Relaxed structures: F-43m InAs(111)A on R-3m Bi2Te2Se(0001)

4 cells of InAs(111)A on 4 of Bi2Te2Se(0001), with [1-10] along [1-210]; the film is strained by +0.0% and +0.0% in the plane and +0.0% along its normal. The learned potential PET-MAD placed the film on the substrate, for up to three pairs of terminations. DFT then relaxed up to 6 Å on each side of the interface, with the rest of the substrate held and the rest of the film rigid, and the same atoms of each slab alone.

The strained slab of F-43m InAs(111)A alone (28 As and 28 In atoms), relaxed in r2SCAN+rVV10:
56
Lattice="8.6126 0 0 -4.3063 7.4588 0 0 0 35.84" pbc="T T F"
As 6.457 0.95 6.637
In -0.175 2.611 6.579
In 4.468 2.632 6.576
As 0.272 5.158 6.638
As 3.972 5.19 6.633
In -2.177 6.042 6.576
As 2.15 1.271 6.682
In 6.446 1.259 9.306
In -0.003 5.009 9.307
In 4.271 5.016 9.302
In 2.142 1.273 9.371
As 4.298 0.026 10.236
As 8.593 0.031 10.237
As 2.136 3.766 10.237
As 6.438 3.763 10.214
In 4.29 0.027 12.864
In 8.596 0.027 12.864
In 2.137 3.756 12.864
In 6.443 3.756 12.864
As -0.016 2.513 13.743
As 4.29 2.513 13.743
As -2.17 6.242 13.743
As 2.137 6.242 13.743
In -0.016 2.513 16.379
In 4.29 2.513 16.379
In -2.17 6.242 16.379
In 2.137 6.242 16.379
As 2.137 1.27 17.257
As 6.443 1.27 17.257
As -0.016 4.999 17.257
As 4.29 4.999 17.257
In 2.137 1.27 19.893
In 6.443 1.27 19.893
In -0.016 4.999 19.893
In 4.29 4.999 19.893
As 4.29 0.027 20.772
As 8.596 0.027 20.772
As 2.137 3.756 20.772
As 6.443 3.756 20.772
In 4.29 0.027 23.408
In 8.596 0.027 23.408
In 2.137 3.756 23.408
In 6.443 3.756 23.408
As 4.29 2.512 23.933
As -0.015 2.509 24.367
As -2.172 6.244 24.369
As 2.139 6.243 24.367
In 4.306 2.508 26.422
In -0.013 2.652 27.067
In -2.04 6.159 27.072
In 2.006 6.164 27.066
As 2.258 1.328 27.762
As 6.335 1.329 27.77
As 4.288 4.865 27.765
As -0.015 4.991 28.237
In 4.29 2.51 29.272

The interface (28 As, 24 Bi, 28 In, 12 Se and 24 Te atoms), relaxed in r2SCAN+rVV10:
116
Lattice="8.6126 0 0 -4.3063 7.4588 0 0 0 67.2" pbc="T T F"
Te 0.008 0.005 7.111
Te 4.315 0.005 7.111
Te -2.145 3.734 7.111
Te 2.162 3.734 7.111
Bi 2.159 1.248 8.866
Bi 6.466 1.248 8.866
Bi 0.006 4.977 8.866
Bi 4.313 4.977 8.866
Se 0.005 2.49 10.717
Se 4.311 2.49 10.717
Se -2.148 6.219 10.717
Se 2.158 6.219 10.717
Bi 0 0 12.554
Bi 4.306 0 12.554
Bi -2.153 3.729 12.554
Bi 2.153 3.729 12.554
Te 2.153 1.243 14.312
Te 6.46 1.243 14.312
Te 0 4.973 14.312
Te 4.306 4.973 14.312
Te 0 2.486 17.417
Te 4.306 2.486 17.417
Te -2.153 6.216 17.417
Te 2.153 6.216 17.417
Bi 0 0 19.176
Bi 4.306 0 19.176
Bi -2.153 3.729 19.176
Bi 2.153 3.729 19.176
Se 2.153 1.243 21.022
Se 6.46 1.243 21.022
Se 0 4.973 21.022
Se 4.306 4.973 21.022
Bi 0 2.486 22.869
Bi 4.306 2.486 22.869
Bi -2.153 6.216 22.869
Bi 2.153 6.216 22.869
Te 0 0 24.627
Te 4.306 0 24.627
Te -2.153 3.729 24.627
Te 2.153 3.729 24.627
Te 2.153 1.243 27.732
Te 6.46 1.243 27.732
Te 0 4.973 27.732
Te 4.306 4.973 27.732
Bi 0 2.486 29.49
Bi 4.306 2.486 29.49
Bi -2.153 6.216 29.49
Bi 2.153 6.216 29.49
Se -2.161 3.759 31.273
Se 2.166 3.752 31.305
Se 0.022 0.093 31.354
Se 0.008 7.43 31.437
Bi -0.012 5.047 33.085
Bi 4.312 4.952 33.084
Bi 2.083 1.255 33.333
Bi 6.529 1.258 33.346
Te -2.125 6.226 34.877
Te 2.12 6.211 34.857
Te 4.303 2.577 35.033
As 0.003 1.233 35.319
Te -0.015 3.702 35.962
In 4.293 0.315 37.232
In -0.011 0.483 38.074
In -1.996 4.06 38.278
In 1.963 4.056 38.278
As 4.287 5.341 38.649
As 2.288 1.525 38.8
As 6.302 1.533 38.789
As -0.021 5.616 38.992
In 2.135 1.677 41.444
In 6.429 1.678 41.439
In 4.282 5.412 41.38
In -0.024 5.423 41.574
As -0.024 2.927 42.341
As 4.282 2.927 42.341
As -2.177 6.656 42.341
As 2.129 6.656 42.341
In -0.024 2.927 44.977
In 4.282 2.927 44.977
In -2.177 6.656 44.977
In 2.129 6.656 44.977
As -0.024 0.44 45.856
As 4.282 0.44 45.856
As -2.177 4.17 45.856
As 2.129 4.17 45.856
In -0.024 0.44 48.492
In 4.282 0.44 48.492
In -2.177 4.17 48.492
In 2.129 4.17 48.492
As 2.129 1.683 49.371
As 6.436 1.683 49.371
As -0.024 5.413 49.371
As 4.282 5.413 49.371
In 2.129 1.683 52.007
In 6.436 1.683 52.007
In -0.024 5.413 52.007
In 4.282 5.413 52.007
As -0.024 2.927 52.885
As 4.282 2.927 52.885
As -2.177 6.656 52.885
As 2.129 6.656 52.885
In -0.006 2.933 55.521
In 4.272 2.931 55.521
In 2.133 6.639 55.522
In -2.177 6.655 55.511
As 4.304 0.447 56.405
As -0.039 0.45 56.411
As -2.174 4.148 56.404
As 2.134 4.167 56.374
In 0.391 0.204 59.001
In 3.878 0.204 59
In 2.132 4.172 59.004
In -2.177 4.658 58.992
As 2.133 1.753 60.165
As 0.038 5.378 60.17
As 4.227 5.382 60.168

The strained slab of F-43m InAs(111)A alone (28 As and 28 In atoms), relaxed in r2SCAN+rVV10:
56
Lattice="8.6126 0 0 -4.3063 7.4588 0 0 0 38.4" pbc="T T F"
As -0.03 3.101 7.076
In -0.043 0.873 8.745
In -1.948 4.212 8.748
In 1.89 4.225 8.747
As 4.277 5.585 9.361
In 4.245 0.64 9.782
As 2.057 1.896 10.018
As 6.449 1.877 9.998
As -0.034 5.571 9.995
In 4.264 5.597 12.256
In 2.119 1.862 12.618
In 6.41 1.863 12.605
In -0.042 5.606 12.602
As -0.043 3.111 13.403
As 4.264 3.111 13.403
As -2.196 6.84 13.403
As 2.11 6.84 13.403
In -0.043 3.111 16.04
In 4.264 3.111 16.04
In -2.196 6.84 16.04
In 2.11 6.84 16.04
As -0.043 0.624 16.918
As 4.264 0.624 16.918
As -2.196 4.354 16.918
As 2.11 4.354 16.918
In -0.043 0.624 19.554
In 4.264 0.624 19.554
In -2.196 4.354 19.554
In 2.11 4.354 19.554
As 2.11 1.867 20.433
As 6.417 1.867 20.433
As -0.043 5.597 20.433
As 4.264 5.597 20.433
In 2.11 1.867 23.069
In 6.417 1.867 23.069
In -0.043 5.597 23.069
In 4.264 5.597 23.069
As -0.043 3.111 23.948
As 4.264 3.111 23.948
As -2.196 6.84 23.948
As 2.11 6.84 23.948
In -0.025 3.117 26.584
In 4.253 3.115 26.583
In -2.195 6.839 26.573
In 2.114 6.823 26.584
As 2.115 4.351 27.436
As -0.058 0.634 27.473
As 4.285 0.631 27.467
As -2.192 4.332 27.466
In 0.372 0.388 30.063
In 3.86 0.388 30.062
In 2.114 4.356 30.066
In -2.196 4.842 30.054
As 2.115 1.937 31.227
As 0.019 5.562 31.233
As 4.208 5.566 31.23
